Relaxed surfaces of ScTi2N3 (P4/nmm)

Miller indices refer to the conventional cell with roughly a = 3.1 Å, c = 12.9 Å. A slab's termination, or an adsorbate's site, needn't be the most stable one. Unless it was free, the lattice is the bulk crystal's, which may come from another functional.

A (001) slab (6 N, 2 Sc and 4 Ti atoms), relaxed in r2SCAN:
12
Lattice="3.0563 0 0 0 3.0563 0 0 0 25.5644" pbc="T T F"
N 0.764 0.764 7.486
Sc 2.292 2.292 7.494
Ti 0.764 0.764 9.645
N 2.292 2.292 9.628
N 0.764 0.764 11.729
Ti 2.292 2.292 11.737
Ti 0.764 0.764 13.827
N 2.292 2.292 13.835
N 0.764 0.764 15.937
Ti 2.292 2.292 15.919
Sc 0.764 0.764 18.07
N 2.292 2.292 18.078

A (110) slab (30 N, 10 Sc and 20 Ti atoms), relaxed in r2SCAN:
60
Lattice="4.3223 0 0 0 12.9357 0 0 0 23.5447" pbc="T T F"
N 0 1.218 7.342
N 2.161 11.718 7.342
Sc 2.161 1.178 7.355
Sc 0 11.758 7.355
N 2.161 3.363 7.483
N 0 5.415 7.499
N 2.161 7.521 7.499
N 0 9.573 7.483
Ti 0 3.36 7.631
Ti 2.161 9.576 7.631
Ti 2.161 5.437 7.675
Ti 0 7.499 7.675
N 2.161 1.15 9.53
N 0 11.786 9.53
Sc 0 1.102 9.56
N 0 3.304 9.626
Ti 2.161 3.285 9.636
N 2.161 9.632 9.626
Ti 0 9.65 9.636
Sc 2.161 11.834 9.56
Ti 0 5.414 9.67
N 2.161 5.403 9.666
N 0 7.533 9.666
Ti 2.161 7.522 9.67
N 0 1.137 11.772
Sc 2.161 1.114 11.772
Ti 0 3.29 11.772
N 2.161 3.301 11.772
N 0 5.403 11.772
Ti 2.161 5.414 11.772
Ti 0 7.521 11.772
N 2.161 7.533 11.772
N 0 9.634 11.772
Ti 2.161 9.646 11.772
Sc 0 11.821 11.772
N 2.161 11.799 11.772
N 0 3.304 13.919
Ti 2.161 3.285 13.909
Ti 0 5.414 13.875
N 2.161 5.403 13.879
N 0 7.533 13.879
Ti 2.161 7.522 13.875
N 2.161 9.632 13.919
Ti 0 9.65 13.909
Sc 0 1.102 13.984
N 2.161 1.15 14.015
N 0 11.786 14.015
Sc 2.161 11.834 13.984
Ti 0 3.36 15.914
Ti 2.161 5.437 15.87
Ti 0 7.499 15.87
Ti 2.161 9.576 15.914
N 0 5.415 16.046
N 2.161 7.521 16.046
N 2.161 3.363 16.062
N 0 9.573 16.062
N 0 1.218 16.203
Sc 2.161 1.178 16.19
N 2.161 11.718 16.203
Sc 0 11.758 16.19

A (111) slab (30 N, 10 Sc and 20 Ti atoms), relaxed in r2SCAN:
60
Lattice="4.3223 0 0 2.1612 13.115 0 0 0 25.1838" pbc="T T F"
Sc 4.322 1.312 7.295
N 2.161 1.353 7.29
N 4.322 3.254 7.852
Ti 2.161 3.208 8.002
N 2.161 5.244 8.211
Ti 4.322 5.235 8.403
N 4.322 7.27 8.589
Ti 2.161 7.221 8.766
N 2.161 9.25 8.93
Ti 4.322 9.239 9.084
N 4.322 11.332 9.135
Sc 2.161 11.344 9.161
Sc 2.161 0.482 9.332
N 4.322 0.566 9.327
N 2.161 2.73 9.92
Ti 4.322 2.751 9.952
N 4.322 4.812 10.346
Ti 2.161 4.823 10.363
N 2.161 6.905 10.727
Ti 4.322 6.884 10.739
Ti 2.161 8.984 11.096
N 4.322 8.964 11.063
N 2.161 11.091 11.317
Sc 4.322 11.141 11.36
N 2.161 0.23 11.619
Sc 4.322 0.206 11.613
Ti 2.161 2.331 11.991
N 4.322 2.35 12.013
N 2.161 4.433 12.397
Ti 4.322 4.437 12.394
Ti 2.161 6.541 12.789
N 4.322 6.545 12.787
N 2.161 8.628 13.171
Ti 4.322 8.647 13.192
N 4.322 10.749 13.565
Sc 2.161 10.772 13.571
Sc 4.322 12.952 13.824
N 2.161 13.002 13.867
N 2.161 2.014 14.121
Ti 4.322 1.994 14.088
Ti 2.161 4.095 14.445
N 4.322 4.073 14.457
N 2.161 6.166 14.838
Ti 4.323 6.155 14.821
Ti 2.161 8.227 15.232
N 4.322 8.248 15.264
N 2.161 10.413 15.856
Sc 4.323 10.496 15.852
Sc 2.161 12.749 16.023
N 4.322 12.761 16.049
Ti 2.161 1.739 16.1
N 4.323 1.729 16.254
Ti 4.322 3.757 16.418
N 2.162 3.709 16.594
Ti 2.161 5.743 16.781
N 4.323 5.734 16.973
Ti 4.323 7.77 17.182
N 2.162 7.725 17.332
N 4.323 9.625 17.894
Sc 2.161 9.666 17.889
